Relaxed crystal structures

AuIn31Te16Se32 (Cm), relaxed in r2SCAN+rVV10:
{"group": "Cm", "cell": {"a": 27.347, "b": 15.364, "c": 15.31, "beta": 123.52}, "sites": [["Au", "2a", 0, 0, 0], ["In", "2a", 0.0013, 0, 0.2483], ["In", "2a", 0.4963, 0, 0.9779], ["In", "2a", 0.4969, 0, 0.2478], ["In", "2a", 0.4981, 0, 0.4794], ["In", "2a", 0.4976, 0, 0.7485], ["In", "2a", 0.9936, 0, 0.7526], ["In", "2a", 0.9968, 0, 0.4778], ["In", "4b", 0.1187, 0.134, 0.9876], ["In", "4b", 0.1224, 0.3649, 0.4882], ["In", "4b", 0.1218, 0.3648, 0.9893], ["In", "4b", 0.1235, 0.1346, 0.4919], ["In", "4b", 0.2465, 0.2487, 0.247], ["In", "4b", 0.2471, 0.2512, 0.978], ["In", "4b", 0.2478, 0.2499, 0.4787], ["In", "4b", 0.2479, 0.2504, 0.7488], ["In", "4b", 0.3718, 0.1152, 0.9886], ["In", "4b", 0.3717, 0.3854, 0.4864], ["In", "4b", 0.3728, 0.1153, 0.4892], ["In", "4b", 0.376, 0.3859, 0.9825], ["Te", "2a", 0.0715, 0, 0.6917], ["Te", "2a", 0.0837, 0, 0.1961], ["Te", "2a", 0.1977, 0, 0.0632], ["Te", "2a", 0.202, 0, 0.5713], ["Te", "2a", 0.5754, 0, 0.1902], ["Te", "2a", 0.5765, 0, 0.6918], ["Te", "2a", 0.6999, 0, 0.0665], ["Te", "2a", 0.7005, 0, 0.5647], ["Te", "4b", 0.3254, 0.2508, 0.1905], ["Te", "4b", 0.3263, 0.2489, 0.691], ["Te", "4b", 0.4506, 0.2512, 0.5687], ["Te", "4b", 0.4516, 0.2477, 0.0631], ["Se", "2a", 0.3833, 0, 0.1278], ["Se", "2a", 0.3829, 0, 0.8716], ["Se", "2a", 0.384, 0, 0.628], ["Se", "2a", 0.3846, 0, 0.3733], ["Se", "2a", 0.8804, 0, 0.6235], ["Se", "2a", 0.8832, 0, 0.3694], ["Se", "2a", 0.8879, 0, 0.1237], ["Se", "2a", 0.8881, 0, 0.8665], ["Se", "4b", 0.0052, 0.1249, 0.8813], ["Se", "4b", 0.0082, 0.3722, 0.8744], ["Se", "4b", 0.0088, 0.3723, 0.3748], ["Se", "4b", 0.01, 0.1268, 0.3746], ["Se", "4b", 0.1332, 0.2494, 0.8734], ["Se", "4b", 0.1328, 0.2498, 0.1284], ["Se", "4b", 0.1343, 0.2485, 0.3735], ["Se", "4b", 0.1341, 0.2511, 0.6289], ["Se", "4b", 0.2583, 0.1228, 0.8746], ["Se", "4b", 0.2581, 0.377, 0.3732], ["Se", "4b", 0.2591, 0.1218, 0.3751], ["Se", "4b", 0.2614, 0.378, 0.8762]]}

AuIn31Te16Se32 (P1), no spin, relaxed in r2SCAN+rVV10:
{"group": "P1", "cell": {"a": 15.331, "b": 15.43, "c": 15.805, "alpha": 119.3, "beta": 119.5, "gamma": 89.68}, "sites": [["Au", "1a", 0.9764, 0.3642, -0.0303], ["In", "1a", 0.2305, 0.3849, 0.2442], ["In", "1a", 0.0095, 0.1148, 0.0048], ["In", "1a", 0.0042, 0.3745, 0.2425], ["In", "1a", -0.0003, 0.3837, 0.4965], ["In", "1a", 0.2387, 0.3735, 0.7487], ["In", "1a", -0.0008, 0.1133, 0.4973], ["In", "1a", 0.0034, 0.3737, 0.7409], ["In", "1a", -0.001, 0.886, 0.0014], ["In", "1a", 0.2424, 0.8815, 0.2526], ["In", "1a", 0.005, 0.6198, 0.0014], ["In", "1a", 0.0123, 0.873, 0.2515], ["In", "1a", 0.001, 0.8854, 0.5022], ["In", "1a", 0.2416, 0.8724, 0.7478], ["In", "1a", -0.0013, 0.6133, 0.4978], ["In", "1a", 0.0151, 0.875, 0.7542], ["In", "1a", 0.4992, 0.3843, 0.0012], ["In", "1a", 0.7372, 0.3733, 0.2503], ["In", "1a", 0.5003, 0.1146, 0.0005], ["In", "1a", 0.5057, 0.3736, 0.2491], ["In", "1a", 0.496, 0.3895, 0.5011], ["In", "1a", 0.7441, 0.3808, 0.7537], ["In", "1a", 0.5046, 0.1197, 0.5031], ["In", "1a", 0.5115, 0.3749, 0.7518], ["In", "1a", 0.502, 0.8833, -0.0014], ["In", "1a", 0.7407, 0.8709, 0.2486], ["In", "1a", 0.4991, 0.6139, -0.0001], ["In", "1a", 0.5112, 0.8762, 0.2501], ["In", "1a", 0.5006, 0.8882, 0.5002], ["In", "1a", 0.742, 0.8773, 0.7498], ["In", "1a", 0.5002, 0.6175, 0.4989], ["In", "1a", 0.512, 0.8769, 0.7502], ["Te", "1a", 0.2921, 0.3019, 0.0917], ["Te", "1a", 0.4208, 0.1764, 0.3471], ["Te", "1a", 0.2973, 0.2949, 0.5943], ["Te", "1a", 0.4214, 0.1719, 0.8446], ["Te", "1a", 0.2967, 0.799, 0.0942], ["Te", "1a", 0.4227, 0.6757, 0.3439], ["Te", "1a", 0.2981, 0.7967, 0.5917], ["Te", "1a", 0.4236, 0.6706, 0.8436], ["Te", "1a", 0.7893, 0.2921, 0.0909], ["Te", "1a", 0.9204, 0.1708, 0.3419], ["Te", "1a", 0.7893, 0.3017, 0.5876], ["Te", "1a", 0.9581, 0.1713, 0.8498], ["Te", "1a", 0.798, 0.7897, 0.0927], ["Te", "1a", 0.9206, 0.6733, 0.3445], ["Te", "1a", 0.8008, 0.8022, 0.5958], ["Te", "1a", 0.9188, 0.6743, 0.8437], ["Se", "1a", 0.0943, 0.4867, 0.2103], ["Se", "1a", 0.3577, 0.4941, 0.4734], ["Se", "1a", 0.1165, 0.2416, 0.2295], ["Se", "1a", 0.1128, 0.4856, 0.4715], ["Se", "1a", 0.1126, 0.4897, 0.724], ["Se", "1a", 0.359, 0.488, 0.976], ["Se", "1a", 0.1098, 0.2361, 0.7242], ["Se", "1a", 0.1001, 0.4767, 0.9654], ["Se", "1a", 0.1108, 0.9927, 0.2285], ["Se", "1a", 0.3639, 0.9946, 0.4795], ["Se", "1a", 0.1206, 0.7385, 0.2286], ["Se", "1a", 0.117, 0.9875, 0.4784], ["Se", "1a", 0.1164, 0.9905, 0.7292], ["Se", "1a", 0.3618, 0.9859, 0.975], ["Se", "1a", 0.1158, 0.7341, 0.7253], ["Se", "1a", 0.1219, 0.9838, 0.9814], ["Se", "1a", 0.6107, 0.4899, 0.2278], ["Se", "1a", 0.8606, 0.4883, 0.477], ["Se", "1a", 0.6105, 0.2354, 0.2275], ["Se", "1a", 0.6142, 0.4885, 0.4767], ["Se", "1a", 0.6119, 0.4933, 0.7294], ["Se", "1a", 0.872, 0.4909, 0.9824], ["Se", "1a", 0.6198, 0.2399, 0.7304], ["Se", "1a", 0.6163, 0.4875, 0.979], ["Se", "1a", 0.6156, 0.9888, 0.2256], ["Se", "1a", 0.8609, 0.988, 0.4757], ["Se", "1a", 0.6129, 0.7354, 0.2271], ["Se", "1a", 0.6177, 0.9902, 0.4774], ["Se", "1a", 0.6148, 0.9931, 0.7274], ["Se", "1a", 0.863, 0.9933, 0.9769], ["Se", "1a", 0.6164, 0.7385, 0.7266], ["Se", "1a", 0.6175, 0.9886, 0.9773]]}

In2TeSe2 (I41md), relaxed in r2SCANh:
{"group": "I4_1md", "cell": {"a": 7.779, "c": 11.632}, "sites": [["In", "8b", 0, 0.2292, 0], ["Te", "4a", 0, 0, 0.6008], ["Se", "8b", 0, 0.2502, 0.223]]}
